Relaxed structures from a DFT study of the aqueous oxidation of the Si-H bond of Si(SiH3)3-H (a cluster model of silicon) by H2O2 with HCl; 3 further explicit waters, its parts already together, one-step oxidation

They can include metastable forms and fragments. Learned potentials proposed many of the starting structures.

The reactants' complex (1 Cl, 19 H, 5 O and 4 Si atoms, singlet), relaxed in B3LYP-D4 in a continuum of water:
29
pbc="F F F"
Si -0.438 -2.778 2.876
Si -0.463 -0.759 1.68
Si -2.695 -0.065 1.424
Si 0.78 0.83 2.873
H 0.161 -1.004 0.351
O 2.148 1.308 -0.403
O 2.521 0.072 -1.027
Cl -0.796 2.067 -0.966
O 1.23 -0.19 -3.323
O -1.097 -0.693 -2.411
O 0.613 2.247 -3.769
H -1.227 -3.826 2.173
H -1.037 -2.575 4.222
H 0.949 -3.288 3.057
H -3.208 -0.392 0.069
H -2.86 1.388 1.675
H -3.539 -0.79 2.415
H 0.645 2.193 2.299
H 0.282 0.868 4.275
H 2.221 0.463 2.908
H 1.186 1.433 -0.64
H 2.25 -0.609 -0.381
H 1.358 2.87 -3.745
H -1.154 0.131 -1.866
H 1.78 -0.134 -2.482
H -1.115 -1.422 -1.769
H 0.299 -0.511 -3.002
H 1.068 0.792 -3.601
H 0.137 2.375 -2.912

The products' complex (1 Cl, 19 H, 5 O and 4 Si atoms, singlet), relaxed in B3LYP-D4 in a continuum of water:
29
pbc="F F F"
Si -1.855 -1.585 -1.104
Si -0.38 0.142 -1.728
Si -1.593 2.152 -1.894
Si 0.571 -0.378 -3.813
H 1.442 -1.183 0.184
O 0.882 0.247 -0.62
O 0.974 -1.103 3.04
Cl 0.4 2.534 1.343
O -1.221 0.179 2.628
O 1.711 -1.95 0.752
O 2.408 1.023 3.218
H -2.513 -1.28 0.196
H -2.914 -1.741 -2.137
H -1.134 -2.879 -0.963
H -2.453 2.393 -0.708
H -2.476 2.029 -3.088
H -0.695 3.318 -2.095
H -0.509 -0.589 -4.813
H 1.382 -1.623 -3.723
H 1.453 0.721 -4.288
H 0.799 0.971 0.058
H 0.052 -0.682 2.887
H 1.842 1.618 2.666
H -1.812 -0.227 1.973
H -0.842 0.975 2.181
H 1.195 -2.705 0.428
H 1.261 -1.512 2.135
H 2.431 1.432 4.098
H 1.594 -0.298 3.189
